Relaxed structures: Fm-3m MgS(100) on F-43m ZnTe(110)

6 cells of MgS(100) on 3 of ZnTe(110), with [011] along [1-1-2]; the film is strained by +1.7% and −4.1% in the plane and +0.9% along its normal. The learned potential PET-MAD placed the film on the substrate, for up to three pairs of terminations. DFT then relaxed up to 6 Å on each side of the interface, with the rest of the substrate held and the rest of the film rigid, and the same atoms of each slab alone.

The interface (42 Mg, 42 S, 27 Te and 27 Zn atoms), relaxed in r2SCAN+rVV10:
138
Lattice="4.303 6.0853 0 -8.606 6.0853 0 0 0 50.4" pbc="T T F"
Te -2.155 4.4 6.944
Te 2.148 4.4 6.944
Te -2.155 10.485 6.944
Zn -4.308 5.62 7.672
Zn -0.005 5.62 7.672
Zn -4.308 11.705 7.672
Zn -2.153 3.059 9.204
Zn 2.15 3.059 9.204
Zn -2.153 9.144 9.204
Te -0.003 1.528 9.309
Te -4.306 7.613 9.309
Te -0.003 7.614 9.309
Te -2.151 4.547 11.413
Te 2.152 4.547 11.413
Te -2.151 10.633 11.413
Zn -4.302 6.075 11.456
Zn 0.001 6.075 11.456
Zn -4.302 12.16 11.456
Te 0 1.521 13.579
Zn -2.151 3.043 13.579
Zn 2.151 3.043 13.579
Te -4.303 7.607 13.579
Te 0 7.607 13.579
Zn -2.151 9.128 13.579
Zn 0 0 15.73
Te -6.454 4.564 15.73
Te -2.151 4.564 15.73
Te 2.151 4.564 15.73
Zn -4.303 6.085 15.73
Zn 0 6.085 15.73
Te 0 1.521 17.882
Zn -2.151 3.043 17.882
Zn 2.151 3.043 17.882
Te -4.303 7.607 17.882
Te 0 7.607 17.882
Zn -2.151 9.128 17.882
Te -2.152 4.555 20.022
Zn -4.301 6.084 20.014
Zn 0.004 6.076 20.011
Zn -4.299 12.143 20.003
Te 2.149 4.54 20.052
Te -2.139 10.631 20.051
Te -0.005 1.514 22.14
Te -4.285 7.648 22.139
Zn -2.137 3.065 22.203
Te 0.011 7.61 22.157
Zn 2.142 3.046 22.259
Zn -2.121 9.159 22.268
Zn -0.003 5.64 23.823
Zn -4.282 5.679 23.791
Zn -4.316 11.74 23.834
Te -2.166 4.389 24.44
Te 2.14 4.399 24.494
Te -2.133 10.558 24.486
S -6.37 7.406 27.634
S -0.622 3.362 27.71
S -3.509 5.402 27.699
S 1.521 6.427 27.657
S -1.349 8.405 27.676
S -4.222 10.466 27.711
Mg -3.137 2.864 27.849
Mg 1.882 3.862 27.788
Mg -6.018 4.864 27.817
Mg -0.269 0.833 27.897
Mg -0.99 5.891 27.891
Mg -3.862 7.934 27.881
Mg -0.622 3.364 30.328
Mg -3.509 5.387 30.329
Mg 1.52 6.402 30.315
Mg -6.367 7.419 30.303
Mg -1.344 8.435 30.317
Mg -4.22 10.46 30.33
S -0.271 0.827 30.388
S -3.139 2.854 30.373
S 1.882 3.869 30.355
S -6.013 4.882 30.363
S -0.99 5.898 30.388
S -3.86 7.924 30.383
Mg -0.273 0.826 32.973
Mg -3.141 2.854 32.973
S -0.631 3.361 32.973
Mg 1.879 3.868 32.973
Mg -6.01 4.882 32.973
S -3.5 5.389 32.973
Mg -0.99 5.897 32.973
S 1.52 6.404 32.973
S -6.368 7.418 32.973
Mg -3.858 7.925 32.973
S -1.348 8.432 32.973
S -4.217 10.461 32.973
S -0.273 0.826 35.586
S -3.141 2.854 35.586
Mg -0.631 3.361 35.586
S 1.879 3.868 35.586
S -6.01 4.882 35.586
Mg -3.5 5.389 35.586
S -0.99 5.897 35.586
Mg 1.52 6.404 35.586
Mg -6.368 7.418 35.586
S -3.858 7.925 35.586
Mg -1.348 8.432 35.586
Mg -4.217 10.461 35.586
Mg -0.273 0.826 38.198
Mg -3.141 2.854 38.198
S -0.631 3.361 38.198
Mg 1.879 3.868 38.198
Mg -6.01 4.882 38.198
S -3.5 5.389 38.198
Mg -0.99 5.897 38.198
S 1.52 6.404 38.198
S -6.368 7.418 38.198
Mg -3.858 7.925 38.198
S -1.348 8.432 38.198
S -4.217 10.461 38.198
S -0.273 0.824 40.777
S -3.141 2.853 40.777
S 1.879 3.867 40.777
S -6.01 4.881 40.777
S -0.99 5.896 40.777
S -3.859 7.924 40.777
Mg -0.631 3.362 40.861
Mg -3.5 5.39 40.861
Mg 1.52 6.404 40.861
Mg -6.369 7.419 40.861
Mg -1.349 8.433 40.861
Mg -4.217 10.461 40.861
Mg -0.274 0.828 43.296
Mg -3.143 2.856 43.296
Mg 1.877 3.87 43.296
Mg -6.011 4.884 43.296
Mg -0.991 5.899 43.296
Mg -3.86 7.927 43.296
S -0.632 3.36 43.485
S -3.5 5.389 43.485
S 1.52 6.403 43.485
S -6.369 7.417 43.485
S -1.349 8.431 43.485
S -4.218 10.46 43.485

The strained slab of Fm-3m MgS(100) alone (42 Mg and 42 S atoms), relaxed in r2SCAN+rVV10:
84
Lattice="4.303 6.0853 0 -8.606 6.0853 0 0 0 28.8" pbc="T T F"
S -0.628 3.362 6.485
S -3.497 5.391 6.485
S 1.523 6.405 6.485
S -6.366 7.419 6.485
S -1.345 8.433 6.485
S -4.214 10.462 6.485
Mg -0.27 0.827 6.678
Mg -3.138 2.856 6.678
Mg 1.882 3.87 6.678
Mg -6.007 4.884 6.678
Mg -0.987 5.898 6.678
Mg -3.856 7.927 6.678
Mg -0.628 3.363 9.127
Mg -3.496 5.391 9.127
Mg 1.524 6.405 9.127
Mg -6.365 7.42 9.127
Mg -1.345 8.434 9.127
Mg -4.214 10.462 9.127
S -0.269 0.827 9.194
S -3.138 2.856 9.194
S 1.882 3.87 9.194
S -6.006 4.884 9.194
S -0.986 5.898 9.194
S -3.855 7.927 9.194
Mg -0.269 0.828 11.788
Mg -3.137 2.856 11.788
S -0.627 3.363 11.788
Mg 1.883 3.871 11.788
Mg -6.006 4.885 11.788
S -3.496 5.392 11.788
Mg -0.986 5.899 11.788
S 1.524 6.406 11.788
S -6.364 7.42 11.788
Mg -3.854 7.927 11.788
S -1.344 8.435 11.788
S -4.213 10.463 11.788
S -0.269 0.828 14.4
S -3.137 2.856 14.4
Mg -0.627 3.363 14.4
S 1.883 3.871 14.4
S -6.006 4.885 14.4
Mg -3.496 5.392 14.4
S -0.986 5.899 14.4
Mg 1.524 6.406 14.4
Mg -6.364 7.42 14.4
S -3.854 7.927 14.4
Mg -1.344 8.435 14.4
Mg -4.213 10.463 14.4
Mg -0.269 0.828 17.012
Mg -3.137 2.856 17.012
S -0.627 3.363 17.012
Mg 1.883 3.871 17.012
Mg -6.006 4.885 17.012
S -3.496 5.392 17.012
Mg -0.986 5.899 17.012
S 1.524 6.406 17.012
S -6.364 7.42 17.012
Mg -3.854 7.927 17.012
S -1.344 8.435 17.012
S -4.213 10.463 17.012
S -0.269 0.827 19.591
S -3.137 2.855 19.591
S 1.883 3.87 19.591
S -6.006 4.884 19.591
S -0.986 5.898 19.591
S -3.855 7.926 19.591
Mg -0.627 3.364 19.675
Mg -3.496 5.392 19.675
Mg 1.524 6.407 19.675
Mg -6.364 7.421 19.675
Mg -1.344 8.435 19.675
Mg -4.213 10.464 19.675
Mg -0.27 0.83 22.11
Mg -3.139 2.858 22.11
Mg 1.881 3.872 22.11
Mg -6.007 4.887 22.11
Mg -0.987 5.901 22.11
Mg -3.856 7.929 22.11
S -0.628 3.363 22.299
S -3.496 5.391 22.299
S 1.524 6.405 22.299
S -6.365 7.42 22.299
S -1.345 8.434 22.299
S -4.214 10.462 22.299
